Relaxed surfaces of Li2Ag8Mg5Pb5S20 (I-4)

Miller indices refer to the conventional cell with roughly a = 13.1 Å, c = 11.4 Å. A slab's termination, or an adsorbate's site, needn't be the most stable one. Unless it was free, the lattice is the bulk crystal's, which may come from another functional.

A (120) slab (32 Ag, 8 Li, 20 Mg, 20 Pb and 80 S atoms), relaxed in r2SCAN with the first 60 atoms held:
160
Lattice="11.3953 0 0 0 29.1936 0 0 0 26.246" pbc="T T F"
Ag 2.801 11.686 11.604
Ag 5.672 14.643 11.63
Mg 0.017 20.443 11.64
Ag 5.724 26.241 11.617
Ag 2.897 0.059 11.671
Mg 0 2.919 11.663
Li 5.698 2.919 11.663
Ag 2.897 5.78 11.655
Pb 8.511 5.852 11.661
Mg 11.378 8.735 11.655
Ag 5.724 8.791 11.709
Pb 8.582 11.68 11.676
Mg 0.017 14.589 11.686
Li 2.849 17.516 11.663
Pb 8.546 17.516 11.663
Ag 5.672 20.39 11.696
Ag 2.801 23.347 11.722
Pb 8.582 23.353 11.65
Mg 11.378 26.297 11.671
Pb 8.511 29.18 11.666
S 1.459 16.023 13.049
S 4.389 1.495 13.147
S 10.012 1.466 13.066
S 1.384 4.322 13.117
S 7.006 4.403 13.088
S 9.936 7.373 13.09
S 1.373 10.163 13.084
S 4.308 13.086 13.126
S 10.006 13.189 13.12
S 10.023 19.015 13.068
S 7.081 21.952 13.129
S 10.087 24.779 13.099
S 1.39 27.731 13.071
S 4.325 7.259 13.178
S 7.157 10.251 13.197
S 7.07 16.111 13.162
S 4.238 18.902 13.156
S 1.308 21.871 13.158
S 4.314 24.808 13.18
S 7.087 27.737 13.175
Ag 8.498 2.928 14.524
Ag 11.369 5.885 14.55
Ag 0.026 17.483 14.537
Ag 0.026 0.033 14.629
Pb 2.884 2.922 14.596
Mg 5.715 5.831 14.606
Pb 2.849 8.758 14.583
Li 8.546 8.758 14.583
Ag 11.369 11.632 14.616
Mg 5.715 11.685 14.56
Pb 2.884 14.595 14.57
Ag 8.498 14.589 14.642
Mg 5.68 17.539 14.591
Pb 2.813 20.422 14.585
Ag 8.595 20.495 14.591
Li 0 23.355 14.583
Mg 5.698 23.355 14.583
Ag 8.595 26.215 14.575
Pb 2.813 26.287 14.58
Mg 5.68 29.171 14.575
S 1.366 4.599 7.055
S 6.325 3.861 7.201
S 6.291 9.569 7.248
S 6.178 21.096 7.25
S 4.93 2.291 7.251
S 6.145 15.347 7.253
S 4.894 7.981 7.363
S 4.642 24.928 7.43
S 4.799 13.734 7.513
S 4.837 19.474 7.463
Pb 2.736 26.488 8.18
Pb 2.651 20.841 8.439
Pb 2.836 3.434 8.544
Pb 2.685 9.207 8.533
Pb 2.61 15.096 8.536
Mg 5.656 5.947 8.647
Mg 5.648 11.621 8.723
Li 5.983 26.308 8.728
Mg 5.596 17.402 8.772
Mg 5.491 23.094 8.759
Ag 8.059 3.601 8.881
Ag 7.836 15.105 8.95
Ag 7.913 20.889 8.925
Ag 7.968 9.314 8.981
Mg 5.345 0.716 9.147
Ag 0.486 5.698 9.088
Li 11.325 11.842 9.241
Ag 0.087 17.502 9.774
Ag 0.222 23.375 9.843
Ag 0.177 29.177 9.839
S 4.467 27.859 9.888
S 7.1 7.216 10.128
S 9.979 10.156 10.138
S 1.402 13.306 10.14
S 7.088 18.832 10.139
S 9.917 21.739 10.13
S 7.057 24.583 10.07
S 1.673 1.761 10.188
S 10.008 4.386 10.177
S 4.419 4.498 10.191
S 4.313 10.312 10.221
S 7.109 12.994 10.151
S 9.855 15.841 10.172
S 9.853 27.593 10.181
S 7.207 1.625 10.263
S 1.565 7.524 10.277
S 4.178 16.205 10.285
S 1.609 19.183 10.283
S 4.159 21.848 10.296
S 1.638 25.185 10.274
S 9.857 4.426 15.95
S 7.336 1.089 15.972
S 7.306 7.091 15.963
S 9.875 10.069 15.961
S 10.011 15.962 16.025
S 7.263 18.75 15.969
S 1.51 24.649 15.983
S 4.219 4.536 16.116
S 1.391 7.442 16.107
S 4.157 10.433 16.074
S 7.1 12.968 16.106
S 1.412 13.281 16.095
S 4.281 16.119 16.108
S 1.402 19.058 16.118
S 10.117 21.776 16.055
S 4.31 21.889 16.069
S 7.371 24.514 16.058
S 4.155 27.874 16.065
S 1.359 1.691 16.176
Ag 5.919 2.899 16.403
Ag 5.875 26.291 16.407
S 10.164 27.608 16.358
Ag 5.784 8.772 16.472
Li 5.628 14.432 17.005
Mg 11.043 25.559 17.099
Ag 6.184 20.577 17.158
Ag 2.215 5.385 17.321
Ag 2.138 11.169 17.296
Ag 2.271 16.96 17.265
Ag 2.361 22.673 17.365
Mg 11.189 3.181 17.487
Mg 11.293 8.872 17.474
Mg 11.345 14.653 17.523
Li 0.285 29.16 17.518
Mg 11.353 20.327 17.599
Pb 8.308 11.179 17.71
Pb 8.383 17.067 17.713
Pb 8.534 22.841 17.702
Pb 8.348 5.433 17.807
Pb 8.434 28.98 18.066
S 10.497 12.54 18.733
S 10.34 1.347 18.816
S 10.535 6.8 18.783
S 10.592 18.294 18.883
S 0.48 5.178 18.996
S 0.448 10.927 18.993
S 0.593 16.706 18.998
S 0.628 22.413 19.045
S 10.628 23.983 18.995
S 7.064 21.676 19.191

A (101) slab (16 Ag, 4 Li, 10 Mg, 10 Pb and 40 S atoms), relaxed in r2SCAN with the first 40 atoms held:
80
Lattice="10.8485 0 0 -2.9924 10.4276 0 0 0 31.3845" pbc="T T F"
S 9.104 3.773 11.519
Ag 6.743 4.704 11.673
S 0.365 0.489 11.797
Li 8.977 1.41 12.103
S -0.288 7.494 12.257
Pb 8.25 8.487 12.498
S 1.946 4.242 12.751
Mg -0.322 5.15 12.964
S 4.308 0.873 13.232
Ag 1.911 1.759 13.367
S 3.61 7.919 13.523
Ag 1.243 8.808 13.783
S 5.866 4.488 14.066
Pb 3.553 5.496 14.249
S 8.115 1.295 14.38
Mg 5.828 2.118 14.693
S 7.509 8.304 14.911
Ag 5.145 9.272 15.059
S -1.099 4.971 15.279
Ag 7.374 5.854 15.589
S 1.136 1.529 15.795
Pb 9.668 2.534 15.946
S 0.406 8.709 16.185
Mg -1.871 9.583 16.395
S 2.791 5.336 16.656
Ag 0.413 6.251 16.898
S 5.099 1.944 17.024
Ag 2.752 2.863 17.24
S 4.331 8.965 17.465
Pb 2.012 9.94 17.705
S 6.532 5.639 17.965
Mg 4.289 6.606 18.123
S 8.853 2.399 18.335
Li 6.545 3.242 18.542
S 8.153 9.362 18.69
Ag 5.836 10.378 18.969
S -0.38 6.001 19.301
Pb 8.124 6.943 19.432
S 1.809 2.668 19.605
Mg -0.447 3.602 19.8
S 5.784 5.778 7.361
Pb 3.156 5.752 7.575
S 8.415 2.574 7.749
S 7.874 9.642 8.108
Mg 6.438 3.749 8.337
S -1.09 6.446 8.308
Ag 7.322 7.346 8.484
Ag 8.937 0.372 8.807
S 1.352 3.064 8.808
Pb -0.917 4.107 9.11
S 0.582 10.176 9.241
Mg 1.348 0.681 9.527
S 2.708 6.989 9.792
Li 0.375 7.765 9.844
S 5.064 3.385 10.248
Ag 2.74 4.533 10.357
S 7.453 0.05 10.758
Pb 5.058 0.915 10.818
S 6.65 7.162 10.992
Mg 4.366 8.048 11.175
S 1.014 9.668 19.978
Ag 1.634 0.274 20.441
S 3.421 6.4 20.41
Li 1.184 7.386 20.729
S 5.681 2.793 20.84
Pb 3.448 3.949 21.093
S 4.823 10.321 21.324
Ag 5.135 7.91 21.385
Mg 5.462 0.378 21.543
Ag 7.265 4.376 21.794
S 7.4 6.868 21.906
S 9.53 3.375 22.104
Mg -1.673 8.316 22.744
S 0.624 0.114 22.767
Ag 0.775 3.768 23.097
S 0.672 8.036 23.102
Pb 9.044 1.048 23.343
Ag 2.642 1.395 23.391
S 3.083 3.811 23.595
S 1.342 9.975 23.602

A (211) slab (16 Ag, 4 Li, 10 Mg, 10 Pb and 40 S atoms), relaxed in r2SCAN with the first 31 atoms held:
80
Lattice="10.8485 0 0 -1.8712 17.228 0 0 0 24.6228" pbc="T T F"
Pb 7.003 8.611 10.38
S -0.862 12.154 10.361
S 3.007 13.584 10.478
Li 0 9.894 10.662
S 6.97 14.843 10.792
Ag 3.782 11.182 10.906
S -0.124 16.186 11.138
Mg 7.699 12.534 11.156
S 5.551 0.246 11.302
S 9.44 1.505 11.516
Pb 0.69 13.817 11.468
Ag 4.623 15.133 11.69
S 2.488 2.801 11.836
Li 8.417 16.461 11.961
S 6.388 4.216 12.107
Mg 3.296 0.517 12.216
S 10.133 5.52 12.406
Pb 7.129 1.827 12.486
S 3.21 6.816 12.556
Ag 0.122 3.133 12.702
S 7.032 8.069 12.852
Ag 4.023 4.443 13.059
S 0.127 9.505 13.065
Mg 7.856 5.8 13.26
S 3.817 10.772 13.431
Pb 0.89 7.134 13.509
S 7.737 12.103 13.569
Ag 4.714 8.43 13.842
Ag 8.614 9.735 13.98
S 0.772 13.351 13.951
S 4.662 14.753 14.203
S 5.06 14.322 7.145
S 9.009 15.41 7.14
Pb 3.138 7.959 7.483
S 1.922 16.781 7.678
S 7.832 0.833 8.026
S 0.742 1.99 8.251
S 4.673 3.347 8.271
Pb 6.832 15.75 8.335
Ag 5.535 12.382 8.376
Mg 3.18 15.006 8.5
Ag -1.243 13.666 8.581
Ag -0.354 16.848 8.623
Ag 5.429 1.033 8.721
S 8.655 4.637 8.854
S 1.704 6.009 8.974
Mg 9.36 2.379 9.202
Pb 2.425 3.484 9.336
S 5.229 7.094 9.262
S 9.242 8.58 9.362
S 2.302 9.573 9.41
Ag 6.353 4.616 9.488
Ag 10.117 6.3 9.909
S 6.164 10.993 10.156
Mg 3.045 7.518 10.381
Mg 1.539 11.058 14.328
Ag 9.199 13.916 14.295
S 8.564 16.247 14.425
Ag 2.265 15.276 14.464
S 3.363 0.329 14.644
Pb 5.421 12.368 14.596
Mg 6.277 16.397 14.802
S 7.206 1.36 15.016
S 0.392 2.695 15.296
Li 4.914 1.869 15.426
Ag 8.868 3.23 15.432
S 4.301 4.103 15.616
Mg 1.98 4.374 15.658
S 7.891 5.476 15.667
S 1.249 6.647 16.013
Pb 1.169 0.305 16.126
Ag 9.673 6.983 16.293
S 4.94 8.077 16.397
S 8.942 9.339 16.522
Li 2.617 8.492 16.746
Mg 6.537 9.803 16.682
S 1.303 10.577 16.721
S 5.713 11.991 17.003
S -0.676 10.956 17.122
Pb 5.739 5.664 17.207

A (130) slab (24 Ag, 6 Li, 15 Mg, 15 Pb and 60 S atoms), relaxed in r2SCAN with the first 57 atoms held:
120
Lattice="11.3953 0 0 -5.6977 20.643 0 0 0 28.8488" pbc="T T F"
Ag 8.498 3.716 11.437
S 4.314 11.146 11.732
Ag -0.026 0.785 11.829
Mg 5.715 0.83 11.766
S -1.308 11.186 11.808
S 7.087 8.247 12.152
Pb -2.849 18.579 12.203
Li 2.849 18.579 12.203
S 1.39 8.267 12.253
S 4.389 5.329 12.597
Mg 0.017 15.684 12.639
Ag 5.672 15.729 12.576
S -1.384 5.369 12.673
S 1.384 2.535 13.027
Pb -2.813 12.803 13.041
Ag 2.801 12.798 12.969
S 7.006 2.459 13.067
Mg -0.017 9.885 13.437
S -1.373 20.261 13.382
Ag 5.724 9.948 13.482
S 4.238 20.161 13.485
Pb 8.511 7.031 13.85
S 1.459 17.297 13.785
Ag 2.897 6.959 13.854
S -4.325 17.4 13.885
Mg 0 4.129 14.267
Li 5.698 4.129 14.267
S 4.308 14.399 14.277
S -1.39 14.501 14.257
S 1.373 11.5 14.649
Pb 8.511 1.226 14.684
Ag 2.897 1.298 14.679
S 7.157 11.603 14.749
S -1.459 8.739 15.049
Ag 0.026 18.952 15.052
Mg 5.68 19.015 15.097
S 4.325 8.639 15.152
S 1.384 5.723 15.507
S 7.006 5.799 15.467
Pb 2.884 16.097 15.493
Ag -2.897 16.102 15.565
S 4.389 2.928 15.937
S 10.012 2.888 15.861
Mg 5.715 13.216 15.895
Ag -0.026 13.171 15.958
Li -2.849 10.322 16.331
Pb 2.849 10.322 16.331
S -4.308 20.633 16.281
S 7.087 0.01 16.382
Ag -0.026 7.472 16.705
S 4.389 17.715 16.725
Mg 5.715 7.427 16.768
S -1.384 17.755 16.802
Ag 8.498 4.541 17.097
Pb 2.884 4.546 17.17
S 7.006 14.844 17.195
S 1.384 14.92 17.155
S 0.712 0.776 7.43
S 4.952 19.932 7.788
S 6.17 15.749 8.141
Pb 8.383 0.768 8.529
S 4.812 14.206 8.639
Mg 0.334 2.688 8.989
S 6.385 10.032 8.996
Ag 2.488 0.756 9.168
S 5.015 8.46 9.329
Mg 5.624 17.994 9.329
Pb 2.639 15.725 9.448
S 1.538 4.714 9.549
S 7.01 4.74 9.803
Ag -3.545 15.77 9.877
S 4.357 1.993 10.079
Mg 5.669 12.251 10.1
S 9.868 2.042 10.245
Pb 2.713 9.669 10.321
Ag 0.091 18.31 10.321
S -4.352 19.611 10.527
Li 0.01 12.637 10.566
S 1.632 20.032 10.584
Ag 8.105 10.089 10.748
Mg 5.875 6.534 10.871
S -1.531 16.714 10.954
S 4.198 17.079 11.018
Ag 0.518 6.21 11.232
S 7.083 13.847 11.344
S 1.44 14.213 11.297
Pb 2.97 3.664 11.361
Ag 10.929 1.231 17.454
S -1.587 11.875 17.483
Mg 5.486 1.466 17.611
S 4.175 12.168 17.596
S 7.339 8.842 17.939
S 1.308 9.316 18.008
Li 5.534 16.307 18.121
Pb -3.275 19.053 18.142
Ag 5.818 10.587 18.207
Ag 2.926 19.627 18.246
Mg 0.124 16.604 18.402
S -1.48 6.146 18.474
S 4.227 6.39 18.496
Ag 2.174 13.119 18.726
S 7.187 2.822 18.778
S 1.083 3.478 18.791
Ag 5.927 4.785 18.948
Pb -3.135 13.293 19.02
S 3.797 0.536 19.144
Mg -0.123 10.992 19.147
Ag 2.353 7.62 19.542
S 10.442 0.289 19.643
Ag -0.126 19.658 19.571
S 1.567 18.066 19.657
Li 1.542 1.241 19.834
S -0.919 14.702 19.857
Pb 9.501 2.651 20.032
Pb 8.375 7.571 20.038
Mg 0.218 5.699 20.058
S 0.415 13.158 20.391
S 1.479 3.76 20.819
S -0.858 9.166 20.78
S 0.622 7.769 21.318

A (301) slab (24 Ag, 6 Li, 15 Mg, 15 Pb and 60 S atoms), relaxed in r2SCAN with the first 47 atoms held:
120
Lattice="13.0558 0 0 -6.5279 18.2971 0 0 0 27.6304" pbc="T T F"
Ag 7.783 5.604 11.48
S 9.817 7.137 11.67
Pb 5.214 8.746 11.694
S 7.138 10.387 11.772
Mg 2.608 11.851 11.892
S 4.564 13.314 12.103
Li 0 14.971 12.124
S 1.907 16.524 12.297
Ag -2.585 18.056 12.289
S 5.941 1.32 12.457
Pb 1.313 2.965 12.528
S 3.309 4.515 12.596
Mg -1.33 6.04 12.743
S 0.586 7.567 12.844
Ag 9.083 9.234 12.938
S -1.969 10.818 13.082
Li 6.528 12.31 13.14
S -4.564 13.75 13.244
Pb 3.906 15.406 13.363
S 5.855 17.019 13.38
Mg 7.857 0.249 13.55
S 9.766 1.782 13.619
Ag 5.241 3.369 13.82
S 7.2 5.015 13.887
Ag 2.585 6.515 14.009
S 4.623 8.04 14.051
Pb 0 9.648 14.156
S 1.969 11.236 14.178
Mg -2.608 12.8 14.376
S -0.716 14.353 14.401
Ag -5.241 15.838 14.527
S -3.309 17.508 14.676
Ag 11.8 0.766 14.782
S 0.716 2.347 14.904
Pb 9.15 3.824 14.975
S -1.907 5.368 15.025
Mg 6.528 6.987 15.173
S 8.432 8.519 15.307
Ag 3.973 10.152 15.341
S 5.917 11.788 15.441
Ag 1.255 13.256 15.546
S 3.289 14.788 15.735
Pb -1.313 16.398 15.76
S 0.611 18.038 15.838
Mg 2.608 1.206 15.957
S 4.564 2.669 16.168
Li 0 4.326 16.189
S -0.443 14.861 7.338
S 8.403 9.03 8.227
Ag -1.949 13.331 8.301
S -3.88 17.122 8.289
Pb 1.717 13.813 8.369
S 4.223 15.739 8.467
S 6.857 0.038 8.65
Mg -1.388 16.592 8.763
S 4.881 11.332 8.935
S 4.41 3.093 8.993
S 1.944 6.005 9.122
Ag 3.149 1.034 9.281
S -0.542 9.451 9.296
Li 0.196 4.623 9.39
Mg 7.347 10.836 9.423
S -5.213 15.976 9.39
S 4.535 17.524 9.465
S -3.593 12.254 9.633
Ag 4.757 13.736 9.664
S 8.359 3.725 9.813
Pb -2.824 8.751 9.78
Pb 6.455 2.114 10.054
Ag 2.117 17.552 10.068
Mg 3.864 5.168 10.236
S 3.609 10.226 10.172
Ag 0.83 7.69 10.346
S 5.802 6.714 10.376
Ag -1.104 11.519 10.691
S 0.842 13.1 10.774
Pb -3.754 14.44 10.961
Mg 6.462 17.438 11.028
S -1.804 16 11.092
S 1.718 0.781 11.347
S -0.775 4.012 11.439
Ag 9.908 3.034 11.485
S 1.861 5.915 16.353
Pb 7.92 10.692 16.45
S -0.704 8.934 16.451
Ag 10.393 7.262 16.55
S -3.045 12.108 16.711
Mg 5.222 13.711 16.836
S 7.08 15.253 16.912
Li 6.502 1.696 16.973
S 11.24 0.078 17.152
Ag 2.615 16.903 17.164
S 8.516 3.018 17.317
S 5.713 6.401 17.374
Ag -3.742 14.412 17.359
Mg 1.314 7.982 17.503
S 3.147 9.569 17.722
Pb 3.713 4.623 17.762
Mg 10.717 2.241 17.917
Ag 7.811 5.341 17.919
Ag -1.008 11.064 17.882
S 0.795 12.766 18.027
S -1.844 15.823 18.131
S 2.187 0.428 18.243
Ag 5.434 8.757 18.174
S -0.799 3.962 18.493
Ag 0.875 2.324 18.561
Mg 0.375 15.031 18.682
Pb 6.596 17.182 18.68
S 9.674 6.633 18.927
S 7.588 9.992 18.914
Mg 9.818 8.966 19.083
S 4.714 12.967 19.106
Ag 3.468 14.958 19.381
Pb 2.51 11.381 19.534
Li 6.701 12.022 19.645
S 1.861 16.645 19.559
S 0.155 7.92 19.787
S -1.093 9.593 20.065
Pb -1.42 5.749 20.394
